Relaxed structures: Fm-3m NiSi2(111) on Imm2 Cu2SnTe3(101)

4 cells of NiSi2(111) on 1 of Cu2SnTe3(101), with [1-10] along [10-1]; the film is strained by −1.9% and −2.1% in the plane and +1.7% along its normal. The learned potential PET-MAD placed the film on the substrate, for up to three pairs of terminations. DFT then relaxed up to 6 Å on each side of the interface, with the rest of the substrate held and the rest of the film rigid, and the same atoms of each slab alone.

The interface (8 Cu, 16 Ni, 32 Si, 4 Sn and 12 Te atoms), relaxed in r2SCAN+rVV10:
72
Lattice="7.4419 0 0 -3.7209 6.4596 0 0 0 38.4" pbc="T T F"
Te 3.774 2.288 6.898
Te 0.053 4.161 6.896
Te 3.505 6.458 6.904
Sn -1.279 6.457 7.669
Cu 6.175 2.157 7.812
Cu 2.454 4.296 7.808
Te -1.174 2.322 10.382
Te 2.547 4.136 10.378
Te 2.288 0.002 10.57
Sn 5.033 0 11.253
Cu 1.179 2.2 11.348
Cu 4.9 4.259 11.348
Te 1.366 2.326 13.894
Te -2.355 4.134 13.894
Te 1.076 6.434 14.118
Sn 0.113 0.011 14.829
Cu 3.737 2.203 14.812
Cu -0.002 4.216 14.874
Te 3.772 2.239 17.378
Te -0.024 3.985 17.485
Te 3.318 6.405 17.643
Sn -1.328 6.418 18.202
Cu 6.002 2.195 18.845
Cu 2.118 3.428 18.955
Si 4.021 3.757 20.549
Si 5.921 0.509 20.567
Si 0.356 3.765 20.562
Si 2.205 0.464 20.704
Ni -1.526 2.704 21.334
Ni 2.183 2.644 21.376
Ni 0.38 5.877 21.442
Ni 4.034 5.876 21.444
Si 0.303 1.585 22.103
Si 4.077 1.594 22.088
Si -1.518 4.827 22.128
Si 2.206 4.791 22.176
Si -1.528 2.684 23.64
Si 2.189 2.666 23.662
Si 0.352 5.889 23.693
Si 4.046 5.891 23.698
Ni 0.325 1.597 24.483
Ni 4.059 1.598 24.473
Ni -1.522 4.826 24.502
Ni 2.201 4.804 24.532
Si 2.196 0.521 25.28
Si 5.914 0.513 25.286
Si 0.33 3.74 25.298
Si 4.067 3.738 25.297
Si 0.329 1.599 26.824
Si 4.05 1.599 26.824
Si -1.532 4.829 26.824
Si 2.189 4.829 26.824
Ni 2.188 0.521 27.613
Ni 5.909 0.521 27.613
Ni 0.327 3.751 27.613
Ni 4.048 3.751 27.613
Si -1.533 2.673 28.444
Si 2.188 2.673 28.444
Si -3.393 5.902 28.444
Si 0.328 5.902 28.444
Si 2.188 0.525 29.982
Si 5.909 0.525 29.982
Si 0.328 3.755 29.982
Si 4.049 3.755 29.982
Ni -1.533 2.676 30.739
Ni 2.188 2.676 30.739
Ni -3.393 5.906 30.739
Ni 0.328 5.906 30.739
Si 0.328 1.598 31.527
Si 4.049 1.598 31.527
Si -1.532 4.827 31.527
Si 2.189 4.827 31.527

The strained slab of Fm-3m NiSi2(111) alone (16 Ni and 32 Si atoms), relaxed in r2SCAN+rVV10:
48
Lattice="7.4419 0 0 -3.7209 6.4596 0 0 0 24" pbc="T T F"
Si 2.195 0.521 6.597
Si 5.916 0.521 6.597
Si 0.335 3.751 6.597
Si 4.056 3.751 6.597
Ni -1.527 2.674 7.333
Ni 2.194 2.674 7.333
Ni -3.387 5.903 7.333
Ni 0.334 5.903 7.333
Si 0.334 1.595 8.064
Si 4.055 1.595 8.064
Si -1.526 4.825 8.064
Si 2.195 4.825 8.064
Si -1.53 2.675 9.615
Si 2.191 2.675 9.615
Si -3.391 5.905 9.615
Si 0.33 5.905 9.615
Ni 0.332 1.597 10.431
Ni 4.053 1.597 10.431
Ni -1.529 4.827 10.431
Ni 2.192 4.827 10.431
Si 2.194 0.517 11.232
Si 5.915 0.517 11.232
Si 0.334 3.747 11.232
Si 4.054 3.747 11.232
Si 0.33 1.597 12.761
Si 4.051 1.597 12.761
Si -1.53 4.827 12.761
Si 2.191 4.827 12.761
Ni 2.19 0.519 13.55
Ni 5.911 0.519 13.55
Ni 0.329 3.748 13.55
Ni 4.05 3.748 13.55
Si -1.531 2.67 14.381
Si 2.19 2.67 14.381
Si -3.391 5.9 14.381
Si 0.33 5.9 14.381
Si 2.19 0.522 15.919
Si 5.911 0.522 15.919
Si 0.33 3.752 15.919
Si 4.051 3.752 15.919
Ni -1.531 2.673 16.676
Ni 2.19 2.673 16.676
Ni -3.392 5.903 16.676
Ni 0.329 5.903 16.676
Si 0.33 1.595 17.464
Si 4.051 1.595 17.464
Si -1.53 4.825 17.464
Si 2.19 4.825 17.464
